Relaxed structures from a DFT study of an O vacancy near the interface of amorphous Al2O3 on amorphous InGaZnO4

They can include metastable forms and reference structures, such as a clean host or a free molecule. Learned potentials proposed many of the starting structures, and made any amorphous part.

A reaction's end (Al52Ga20H2In20O157Zn20, charge +2), relaxed in r2SCAN:
271
Lattice="11 0 0 0 11 0 0 0 25.6374" pbc="T T T"
O 0.327 10.069 0.142
Ga 8.373 3.705 0.198
O 7.571 9.505 0.254
In 2.64 3.934 0.519
Zn 3.631 0.423 0.627
Zn 6.942 0.303 0.714
O 5.708 7.176 0.687
In 9.447 9.122 1.025
O 9.031 5.246 1.14
Ga 5.713 5.271 1.086
In 3.57 7.509 1.068
O 1.355 7.761 1.112
O 5.798 3.202 1.178
In 10.989 6.106 1.181
O 3.851 5.387 1.327
O 9.13 2.555 1.474
Zn 0.01 2.7 1.452
O 3.345 9.734 1.543
O 3.357 2.13 1.742
Zn 1.453 9.764 1.789
O 1.001 4.275 2.115
O 0.779 1.049 2.247
O 5.712 0.24 2.314
O 8.899 10.646 2.414
Ga 5.312 2.066 2.511
O 9.652 7.553 2.517
O 6.415 5.525 2.862
Zn 8.482 5.81 2.957
O 4.299 7.647 3.098
Ga 10.425 0.257 3.218
Ga 2.307 1.685 3.2
Zn 8.751 2.871 3.297
In 4.311 9.8 3.434
O 0.443 9.67 3.519
O 7.089 2.002 3.58
O 1.019 6.605 3.582
Ga 1.356 4.769 3.878
Ga 10.779 7.939 3.945
Zn 4.986 4.653 3.97
In 7.404 10.874 4.016
O 2.927 0.225 4.065
O 4.606 2.67 4.15
Zn 2.839 7.045 4.223
O 9.428 4.372 4.269
In 6.087 7.259 4.252
O 1.603 2.866 4.409
O 6.083 9.335 4.413
O 9.953 1.467 4.506
O 3.176 5.115 4.497
O 8.039 6.825 4.899
Zn 1.704 10.161 5.083
Ga 6.178 2.456 5.184
O 2.945 8.709 5.168
O 6.408 4.248 5.406
O 8.781 9.967 5.39
Zn 10.81 3.09 5.482
O 0.839 4.798 5.794
O 10.76 8.034 5.784
O 6.848 0.967 5.949
In 8.361 4.966 5.96
H 3.752 1.449 6.077
In 2.711 3.687 6.1
O 5.123 6.642 6.063
In 9.697 0.514 6.41
H 3.954 0.818 6.441
In 8.746 8.148 6.519
Zn 0.347 6.37 6.716
O 0.706 10.624 6.686
In 3.975 8.129 6.878
O 9.753 2.575 7.083
O 4.503 10.168 7.187
O 1.508 2.513 7.311
O 4.332 3.671 7.344
Zn 5.665 5.155 7.279
O 9.465 6.202 7.377
O 1.78 7.472 7.582
In 6.536 10.667 7.555
O 7.112 8.626 7.687
Ga 0.758 9.032 7.692
O 7.459 4.356 7.79
Zn 1.744 0.747 8.001
O 8.534 0.315 8.141
In 8.078 2.471 8.492
O 10.122 8.938 8.565
O 6.131 1.667 8.682
Ga 4.475 2.445 8.688
In 0.218 3.064 8.872
Zn 8.558 5.434 9.016
O 4.186 8.217 9.011
Ga 4.029 10.12 8.999
O 3.411 0.96 9.128
O 5.773 5.968 9.147
O 1.997 9.735 9.059
O 0.325 0.987 9.518
Zn 2.266 7.57 9.532
In 6.31 8.001 9.522
O 9.395 3.734 9.675
O 5.836 10.171 9.722
In 9.61 10.911 9.916
O 1.679 4.009 9.973
Ga 9.95 7.858 10.101
O 8.27 7.003 10.189
O 4.421 3.434 10.275
Ga 4.706 5.251 10.427
O 0.487 6.941 10.363
O 8.212 1.385 10.544
Zn 6.336 0.895 10.568
Zn 1.972 10.969 10.619
O 3.21 6.418 10.778
Ga 2.784 3.052 11.15
O 9.792 9.339 11.256
In 1.202 5.396 11.604
O 2.164 1.47 11.749
In 9.133 2.814 11.756
O 3.094 9.665 11.758
O 5.472 5.894 12.034
Zn 7.569 6.292 12.015
Ga 4.241 7.391 12.024
O 5.696 8.54 12.045
O 5.298 1.188 12.141
O 10.919 3.729 12.165
O 8.119 4.54 12.399
Zn 4.84 10.35 12.441
O 2.857 4.293 12.476
O 10.14 1.116 12.772
Ga 0.939 1.362 13.103
O 8.225 7.823 13.146
Ga 9.76 8.965 13.071
Ga 2.202 9.188 13.333
O 0.501 8.296 13.408
Zn 4.32 4.789 13.516
O 3.197 7.482 13.471
Ga 5.965 1.992 13.629
O 7.818 2.202 13.733
O 0.604 5.625 13.663
Ga 6.628 8.507 13.766
Al 10.961 4.036 13.916
O 5.873 3.795 13.979
O 1.448 10.82 13.954
Al 7.728 4.089 14.065
O 6.212 10.265 14.062
O 0.989 2.682 14.34
O 9.45 9.946 14.565
Al 0.623 7.016 14.652
In 9.312 1.066 14.788
O 9.437 3.905 14.837
O 7.426 5.635 15.006
O 3.092 9.311 15.085
O 5.703 7.681 15.224
O 5.315 1.494 15.334
O 4.122 5.765 15.293
Al 3.631 7.588 15.312
O 10.177 7.264 15.596
O 1.968 6.832 15.729
Al 1.926 10.501 15.676
Al 6.174 10.984 15.676
O 3.064 3.473 15.803
Al 5.811 5.779 15.841
Al 8.614 6.52 16.047
Al 9.805 9.008 16.046
Al 1.373 2.589 16.1
Al 2.457 5.116 16.096
O 7.829 0.331 16.217
O 2.232 1.075 16.292
O 8.165 8.285 16.339
O 10.512 1.92 16.399
Al 4.597 2.818 16.359
O 0.682 4.317 16.365
O 0.434 9.719 16.369
Al 9.814 3.613 16.678
O 5.736 4.167 16.744
O 5.514 9.814 16.8
Al 6.502 8.286 16.935
O 8.055 2.839 17.211
O 8.896 5.176 17.188
O 3.947 7.733 17.269
O 6.636 6.459 17.36
Al 7.266 4.348 17.619
O 2.695 10.224 17.667
Al 7.918 1.19 17.76
Al 4.163 9.378 17.831
O 4.295 1.982 17.868
O 2.584 5.28 17.856
Al 2.639 1.11 18.125
O 1.516 2.581 18.109
Al 0.949 9.63 18.079
Al 2.736 6.942 18.326
O 10.271 3.517 18.531
Al 1.12 4.375 18.482
O 10.165 9.117 18.542
O 6.493 0.584 18.62
O 1.375 8.009 18.569
O 6.753 8.561 18.709
O 9.328 0.857 18.768
Al 10.894 1.834 18.752
O 0.085 5.79 18.839
O 0.848 0.22 18.898
Al 7.207 6.841 19.139
Al 9.446 5.073 19.239
O 7.451 4.792 19.324
Al 10.688 7.467 19.268
Al 5.118 1.575 19.402
O 8.936 6.869 19.364
O 4.546 9.409 19.613
Al 9.485 10.328 19.637
O 3.382 0.931 19.842
Al 6.394 10.032 19.759
O 3.458 6.813 19.931
O 1.857 4.309 20.263
O 5.951 6.462 20.345
O 5.939 2.897 20.372
O 8.004 10.189 20.502
O 0.455 1.912 20.557
Al 4.827 7.815 20.728
Al 0.964 0.217 20.784
Al 6.137 4.705 20.765
O 5.616 0.435 20.857
Al 3.802 10.538 20.911
O 9.772 4.708 20.963
Al 2.939 5.515 21.002
O 0.142 7.504 20.984
O 2.101 9.854 20.954
O 10.453 10.376 21.083
Al 1.345 3.092 21.426
O 6.148 8.856 21.456
O 4.364 4.626 21.606
Al 6.532 1.801 21.703
Al 0.072 5.8 21.818
Al 1.699 8.166 21.78
O 3.616 8.232 22.02
O 1.845 6.296 22.145
Al 7.581 9.588 22.099
O 8.2 2.33 22.195
O 7.173 4.873 22.29
O 2.735 2.445 22.4
Al 8.846 4.171 22.396
O 0.525 4.024 22.631
O 3.963 10.931 22.712
O 0.965 0.437 22.8
Al 10.501 10.062 22.807
Al 4.137 3.424 22.888
O 9.015 8.958 22.911
O 7.08 0.09 23.065
O 5.602 2.439 23.089
O 9.828 5.968 23.089
Al 2.603 0.875 23.245
O 0.743 8.809 23.264
O 5.021 6.404 23.642
Al 4.156 7.88 23.639
Al 8.396 1.366 23.697
Al 6.582 5.741 23.731
Al 5.402 10.797 23.742
Al 9.264 7.419 23.794
O 9.813 0.349 23.989
O 9.3 3.644 24.146
Al 0.077 3.893 24.29
O 7.581 7.132 24.258
O 5.382 9.099 24.253
O 4.038 3.466 24.661
Al 0.495 0.657 24.772
O 2.826 8.04 24.753
O 2.306 0.627 24.918
Al 5.721 2.671 25.012
Al 1.052 8.411 25.007
O 7.491 1.94 25.127
O 6.699 4.568 25.102
O 5.234 0.81 25.191
O 0.462 2.398 25.187
O 10.265 7.714 25.24
Al 6.569 8.219 25.247
O 0.996 5.031 25.256

A reaction's end (Al52Ga20H2In20O157Zn20, charge +2), relaxed in r2SCAN:
271
Lattice="11 0 0 0 11 0 0 0 25.6374" pbc="T T T"
O 7.546 9.437 0.228
O 0.287 9.868 0.21
Ga 8.308 3.693 0.277
In 2.579 3.864 0.471
Zn 6.938 0.232 0.566
Zn 3.568 0.455 0.639
O 5.691 7.144 0.681
In 9.406 9.027 0.975
O 5.872 3.173 1.147
Ga 5.71 5.249 1.051
O 8.969 5.241 1.132
In 10.933 6.079 1.147
In 3.547 7.388 1.064
O 1.374 7.65 1.126
O 3.852 5.274 1.343
O 9.105 2.559 1.54
Zn 10.989 2.85 1.585
O 3.325 9.754 1.577
O 0.484 0.937 1.702
O 3.228 2.118 1.72
Zn 1.451 9.559 1.798
O 0.96 4.388 2.186
O 5.809 0.21 2.296
O 8.848 10.497 2.447
Ga 5.607 2.029 2.479
O 9.643 7.503 2.491
O 6.376 5.481 2.853
Ga 10.412 0.262 3.007
Zn 8.444 5.788 2.971
O 4.226 7.566 3.098
Zn 8.872 2.84 3.408
In 4.234 9.721 3.427
Ga 2.81 2.002 3.488
O 0.449 9.711 3.488
O 7.173 1.983 3.707
O 1.04 6.684 3.711
Zn 4.876 4.678 3.896
Ga 10.736 7.959 3.907
In 7.32 10.779 3.925
O 4.61 2.659 3.952
Ga 1.308 4.839 3.959
O 9.409 4.475 4.24
O 3.026 0.331 4.274
Zn 2.838 7.06 4.349
In 6.004 7.2 4.276
O 10.107 1.424 4.38
O 5.997 9.27 4.373
O 1.585 2.928 4.478
O 3.138 5.108 4.596
O 7.932 6.82 4.935
O 2.94 8.824 5.145
Zn 1.544 10.157 5.109
Ga 6.178 2.521 5.204
O 6.248 4.283 5.433
Zn 10.727 3.208 5.612
O 8.384 10.164 5.626
O 10.568 8.172 5.697
O 5.995 0.844 5.812
O 0.778 4.924 5.875
Zn 3.992 0.653 6.008
In 8.303 4.93 5.99
O 5.001 6.748 6.114
In 9.682 0.61 6.334
In 2.56 3.804 6.337
H 3.334 2.021 6.466
O 9.044 2.712 6.519
In 8.619 8.181 6.514
Zn 0.277 6.6 6.724
O 0.62 10.781 6.68
In 3.839 8.201 6.965
O 4.379 10.258 7.232
O 0.91 2.737 7.423
Zn 5.573 5.349 7.392
O 9.409 6.292 7.355
H 1.13 1.791 7.486
O 1.685 7.751 7.597
In 6.567 10.734 7.559
O 4.075 4.074 7.69
O 7.332 4.53 7.831
O 7.082 8.709 7.794
Ga 0.776 9.397 7.907
O 8.518 0.493 8.099
In 8.043 2.614 8.457
O 6.085 1.82 8.555
O 10.117 9.094 8.691
Ga 4.44 2.634 8.764
Zn 8.482 5.587 9.01
O 4.159 8.373 9.055
Ga 3.95 10.289 9.095
O 3.453 1.139 9.247
O 5.792 6.151 9.25
O 1.99 9.831 9.28
In 0.252 3.206 9.545
O 9.312 3.84 9.613
Zn 2.259 7.732 9.621
O 0.03 1.155 9.656
In 6.295 8.163 9.677
O 5.806 10.346 9.687
In 9.431 10.921 9.955
O 1.985 4.029 10.093
Zn 1.759 0.512 10.179
O 8.318 7.09 10.245
Ga 10.002 7.921 10.183
O 4.638 3.5 10.44
O 0.531 6.96 10.385
Zn 6.186 1.097 10.53
O 8.089 1.456 10.548
Ga 4.764 5.354 10.511
O 3.247 6.504 10.812
O 9.787 9.394 11.338
Ga 3.039 3.03 11.36
In 1.422 5.497 11.67
O 2.193 1.473 11.755
In 9.04 2.768 11.834
O 3.348 9.416 11.878
O 10.93 3.699 11.975
Zn 7.605 6.324 12.029
Ga 4.249 7.618 12.023
O 5.891 8.584 11.957
O 5.509 6.025 12.102
O 5.226 1.266 12.187
O 8.143 4.559 12.419
Zn 4.931 10.391 12.489
O 2.945 4.311 12.626
O 10.14 1.136 12.822
Ga 0.965 1.284 13.108
Ga 9.81 8.959 13.137
O 8.301 7.794 13.222
O 0.547 8.248 13.426
Ga 2.255 9.122 13.363
Zn 4.426 5.008 13.542
O 3.262 7.344 13.519
O 0.556 5.594 13.607
Ga 5.936 2.058 13.667
O 7.803 2.2 13.733
Al 10.966 3.975 13.774
Ga 6.694 8.489 13.781
O 1.509 10.765 13.945
O 5.902 3.853 14.008
Al 7.751 4.107 14.086
O 6.232 10.246 14.066
O 1.024 2.676 14.281
O 9.508 9.938 14.629
Al 0.625 6.95 14.665
In 9.303 1.052 14.825
O 9.485 3.863 14.783
O 7.47 5.623 15.042
O 3.13 9.257 15.094
O 5.749 7.663 15.224
Al 3.657 7.539 15.347
O 5.319 1.489 15.352
O 4.165 5.743 15.4
O 10.206 7.237 15.636
O 1.981 6.77 15.721
Al 1.977 10.46 15.691
Al 6.168 10.968 15.681
O 3.086 3.441 15.825
Al 5.859 5.747 15.885
Al 1.404 2.567 16.068
Al 2.486 5.077 16.129
Al 8.633 6.516 16.09
Al 9.854 8.985 16.117
O 7.817 0.306 16.22
O 2.264 1.05 16.277
O 10.556 1.898 16.373
Al 4.608 2.798 16.408
O 0.711 4.289 16.373
O 8.199 8.281 16.367
O 0.498 9.674 16.377
Al 9.877 3.598 16.647
O 5.773 4.128 16.779
O 5.527 9.79 16.806
Al 6.534 8.277 16.946
O 8.095 2.783 17.18
O 8.922 5.13 17.182
O 3.959 7.704 17.293
O 6.673 6.452 17.371
Al 7.312 4.272 17.628
O 2.734 10.2 17.665
Al 7.914 1.149 17.773
O 4.314 1.955 17.913
O 2.608 5.243 17.887
Al 4.193 9.343 17.86
Al 2.65 1.085 18.134
O 1.537 2.553 18.095
Al 0.996 9.593 18.089
Al 2.762 6.904 18.359
O 10.287 3.486 18.506
Al 1.137 4.332 18.491
O 10.178 9.086 18.512
O 6.498 0.55 18.647
O 1.392 7.965 18.574
O 9.344 0.806 18.741
Al 10.903 1.801 18.718
O 6.763 8.535 18.725
O 0.105 5.758 18.825
O 0.867 0.194 18.858
Al 7.214 6.809 19.146
Al 9.466 5.041 19.202
O 7.473 4.733 19.322
O 8.947 6.834 19.33
Al 10.701 7.432 19.255
Al 5.128 1.528 19.46
O 4.562 9.359 19.638
Al 9.489 10.289 19.64
Al 6.394 9.992 19.796
O 3.36 0.896 19.87
O 3.476 6.77 19.965
O 1.848 4.271 20.293
O 5.998 2.811 20.442
O 5.968 6.401 20.351
O 0.435 1.891 20.495
O 8.007 10.19 20.515
Al 0.974 0.175 20.735
Al 6.165 4.629 20.766
Al 4.858 7.773 20.753
O 2.087 9.752 20.85
O 5.585 0.365 20.881
O 9.791 4.699 20.925
Al 3.766 10.486 20.933
Al 2.947 5.465 21.022
O 0.125 7.456 20.983
O 10.452 10.324 21.078
Al 1.316 3.026 21.431
O 6.208 8.79 21.477
O 4.38 4.574 21.617
Al 6.609 1.667 21.796
Al 0.08 5.764 21.791
Al 1.687 8.149 21.753
O 3.626 8.231 22.023
Al 7.611 9.613 22.133
O 8.28 2.331 22.229
O 1.845 6.266 22.153
O 7.202 4.841 22.287
Al 8.889 4.183 22.365
O 2.694 2.442 22.467
O 1.002 0.418 22.558
O 0.463 3.973 22.623
O 3.878 10.927 22.743
Al 4.142 3.361 22.885
Al 10.62 10.193 22.864
O 7.011 0.094 23.02
O 9.066 9.05 22.998
O 5.621 2.405 23.106
O 9.796 5.903 23.077
Al 2.48 0.846 23.286
O 0.774 8.808 23.264
Al 4.142 7.872 23.639
Al 6.592 5.727 23.696
O 5.037 6.41 23.651
Al 9.277 7.422 23.737
Al 5.358 10.79 23.708
Al 8.712 1.683 23.835
O 10.007 0.502 24.193
O 9.339 3.503 24.201
O 7.588 7.127 24.209
Al 0.12 3.915 24.307
O 5.346 9.097 24.261
O 4.055 3.436 24.668
O 2.828 7.985 24.778
O 2.178 0.514 24.956
Al 5.723 2.627 24.976
Al 1.046 8.329 24.985
O 7.507 1.926 25.143
O 6.703 4.567 25.083
O 5.202 0.786 25.2
O 1.006 5.115 25.225
O 10.27 7.605 25.209
Al 6.534 8.172 25.198
O 0.649 2.556 25.324
Al 0.465 0.705 25.459

A reaction's end (Al52Ga20H2In20O157Zn20, charge +2), relaxed in r2SCAN:
271
Lattice="11 0 0 0 11 0 0 0 25.6374" pbc="T T T"
O 7.571 9.443 0.229
O 0.321 9.883 0.241
Ga 8.327 3.741 0.271
In 2.615 3.883 0.468
Zn 6.993 0.25 0.603
Zn 3.607 0.419 0.653
O 5.725 7.143 0.687
In 9.428 9.036 1.005
O 5.89 3.204 1.137
Ga 5.718 5.249 1.072
O 8.995 5.289 1.139
In 3.584 7.428 1.065
O 1.397 7.663 1.15
In 10.963 6.104 1.189
O 3.86 5.309 1.332
O 9.144 2.596 1.495
O 3.372 9.694 1.543
Zn 0.015 2.867 1.572
O 0.528 0.963 1.714
O 3.353 2.143 1.719
Zn 1.495 9.573 1.846
O 1.003 4.376 2.199
O 5.789 0.201 2.298
Ga 5.538 2.035 2.441
O 8.845 10.601 2.358
O 9.645 7.552 2.567
O 6.379 5.475 2.881
Ga 10.429 0.269 2.99
Zn 8.477 5.796 2.992
O 4.259 7.588 3.114
Zn 8.851 2.856 3.358
In 4.268 9.758 3.442
Ga 2.843 1.959 3.472
O 0.428 9.716 3.512
O 7.149 2.014 3.583
O 0.994 6.673 3.738
In 7.357 10.781 3.914
O 2.893 0.244 3.991
O 4.622 2.603 4.027
Zn 4.923 4.651 3.991
Ga 1.296 4.824 3.964
Ga 10.742 8.006 4
O 9.419 4.461 4.199
In 6.059 7.208 4.245
Zn 2.817 7.072 4.28
O 10.116 1.447 4.358
O 6.029 9.276 4.407
O 1.678 2.896 4.519
O 3.142 5.123 4.602
O 7.974 6.764 4.962
Zn 1.654 10.276 5.065
Ga 6.212 2.417 5.168
O 2.905 8.796 5.151
O 8.707 9.908 5.321
O 6.317 4.192 5.447
Zn 10.905 2.987 5.66
O 6.742 0.85 5.846
O 0.737 4.836 5.837
O 10.708 8.126 5.858
In 8.377 4.824 5.98
O 5.081 6.68 6.086
In 9.553 0.544 6.219
H 3.586 1.576 6.206
In 2.563 3.864 6.33
H 3.84 0.894 6.427
In 8.647 8.112 6.513
O 9.232 2.683 6.615
O 0.623 10.723 6.661
Zn 0.273 6.426 6.756
In 3.958 8.208 6.854
O 4.465 10.252 7.153
Zn 5.64 5.23 7.307
O 1.157 2.629 7.393
O 9.415 6.206 7.376
O 4.212 3.808 7.49
O 1.75 7.52 7.563
Ga 0.695 9.077 7.607
In 6.506 10.705 7.561
O 7.378 4.417 7.845
O 7.102 8.688 7.761
Zn 1.613 0.827 8.027
O 8.562 0.379 8.06
In 8.082 2.509 8.436
O 6.126 1.708 8.626
O 10.123 8.974 8.606
Ga 4.484 2.506 8.738
Zn 8.509 5.482 9.019
O 4.144 8.296 8.987
O 1.963 9.828 8.996
Ga 3.958 10.207 8.951
O 3.345 1.069 9.081
O 5.768 6.061 9.187
In 0.315 3.098 9.329
Zn 2.278 7.6 9.5
O 0.306 0.994 9.64
O 9.387 3.725 9.617
In 6.263 8.084 9.593
O 5.758 10.258 9.713
In 9.58 10.865 9.843
O 1.935 4.033 10.042
Ga 9.989 7.856 10.124
O 8.299 7.025 10.215
O 0.531 6.924 10.341
O 4.576 3.433 10.371
O 8.21 1.363 10.509
Ga 4.757 5.274 10.463
Zn 6.32 0.954 10.562
Zn 1.941 10.95 10.644
O 3.245 6.446 10.776
Ga 2.963 3.024 11.287
O 9.838 9.354 11.264
In 1.335 5.444 11.63
O 2.201 1.464 11.766
In 9.1 2.754 11.789
O 3.076 9.653 11.768
O 10.954 3.699 12.029
Zn 7.616 6.295 12.025
Ga 4.263 7.425 12.026
O 5.717 8.576 11.987
O 5.27 1.22 12.143
O 5.507 5.933 12.07
O 8.149 4.527 12.384
Zn 4.821 10.372 12.431
O 2.928 4.309 12.558
O 10.164 1.13 12.807
Ga 0.971 1.328 13.129
O 8.23 7.845 13.134
Ga 9.78 8.969 13.075
O 0.51 8.268 13.41
Ga 2.204 9.163 13.359
O 3.219 7.458 13.47
Ga 5.963 1.992 13.646
Zn 4.395 4.853 13.564
O 0.556 5.611 13.601
O 7.823 2.176 13.7
Al 10.969 3.996 13.815
Ga 6.637 8.519 13.762
O 5.915 3.795 13.975
O 6.184 10.271 14.046
O 1.461 10.795 13.981
Al 7.752 4.087 14.057
O 1.043 2.703 14.299
Al 0.608 6.97 14.646
O 9.477 9.942 14.569
In 9.31 1.056 14.81
O 9.469 3.861 14.781
O 7.453 5.631 14.994
O 3.109 9.287 15.084
O 5.728 7.682 15.211
O 5.32 1.494 15.347
O 4.156 5.764 15.331
Al 3.646 7.57 15.331
O 10.176 7.241 15.598
O 1.977 6.792 15.687
Al 1.959 10.477 15.717
Al 6.161 10.971 15.679
O 3.094 3.466 15.815
Al 5.849 5.771 15.858
Al 9.833 8.993 16.047
Al 1.405 2.582 16.082
Al 2.465 5.096 16.114
Al 8.604 6.52 16.079
O 7.819 0.302 16.207
O 2.27 1.069 16.287
O 0.702 4.307 16.344
O 8.189 8.3 16.342
O 10.554 1.907 16.36
Al 4.61 2.804 16.404
O 0.457 9.69 16.383
Al 9.866 3.602 16.645
O 5.769 4.152 16.752
O 5.515 9.796 16.801
Al 6.532 8.296 16.945
O 8.086 2.782 17.172
O 8.911 5.133 17.159
O 6.687 6.468 17.339
O 3.952 7.709 17.275
Al 7.307 4.275 17.615
O 2.715 10.199 17.65
Al 7.92 1.145 17.768
O 4.318 1.971 17.915
O 2.599 5.261 17.869
Al 4.18 9.35 17.858
Al 2.647 1.096 18.143
O 1.536 2.575 18.091
Al 0.968 9.601 18.102
Al 2.764 6.916 18.36
O 10.283 3.497 18.501
Al 1.144 4.348 18.51
O 6.501 0.548 18.637
O 1.391 7.97 18.563
O 10.191 9.1 18.574
O 9.349 0.819 18.744
Al 10.905 1.816 18.735
O 6.769 8.54 18.718
O 0.104 5.766 18.829
O 0.878 0.216 18.861
Al 7.218 6.815 19.139
Al 9.466 5.047 19.212
O 7.475 4.742 19.307
O 8.949 6.837 19.326
Al 10.703 7.442 19.271
Al 5.139 1.532 19.462
O 4.561 9.362 19.629
Al 9.494 10.313 19.667
Al 6.398 9.993 19.799
O 3.366 0.898 19.866
O 3.484 6.775 19.958
O 1.864 4.282 20.292
O 5.971 6.403 20.338
O 6.018 2.81 20.441
O 0.451 1.913 20.501
O 8.007 10.204 20.521
Al 0.987 0.194 20.75
Al 6.172 4.632 20.768
Al 4.866 7.777 20.752
O 5.587 0.367 20.873
O 9.802 4.706 20.934
O 2.091 9.762 20.853
Al 3.776 10.49 20.941
Al 2.961 5.479 21.027
O 0.134 7.466 20.994
O 10.456 10.366 21.102
Al 1.336 3.041 21.444
O 6.219 8.791 21.462
O 4.393 4.579 21.606
Al 6.627 1.661 21.806
Al 0.091 5.777 21.807
Al 1.693 8.165 21.77
O 3.638 8.246 22.021
Al 7.618 9.614 22.139
O 8.298 2.336 22.242
O 1.86 6.282 22.155
O 7.214 4.854 22.282
Al 8.898 4.192 22.375
O 2.717 2.454 22.467
O 1.028 0.437 22.569
O 0.493 3.999 22.632
O 3.897 10.936 22.75
Al 4.166 3.373 22.885
Al 10.633 10.216 22.885
O 7.008 0.092 23.011
O 9.079 9.066 23.003
O 5.641 2.415 23.104
O 9.808 5.922 23.086
Al 2.506 0.862 23.3
O 0.783 8.826 23.28
O 5.047 6.412 23.63
Al 4.153 7.874 23.639
Al 6.608 5.744 23.695
Al 5.372 10.793 23.728
Al 9.296 7.442 23.754
Al 8.747 1.709 23.855
O 10.034 0.517 24.208
O 9.367 3.523 24.2
O 7.6 7.146 24.2
Al 0.147 3.934 24.318
O 5.358 9.096 24.267
O 4.081 3.453 24.662
O 2.834 7.978 24.771
O 2.214 0.525 24.97
Al 5.748 2.632 24.976
Al 1.064 8.347 25.009
O 7.526 1.938 25.143
O 6.737 4.59 25.081
O 5.23 0.795 25.209
O 10.285 7.625 25.23
Al 6.556 8.183 25.208
O 0.693 2.568 25.317
O 1.016 5.131 25.252
Al 0.502 0.713 25.476
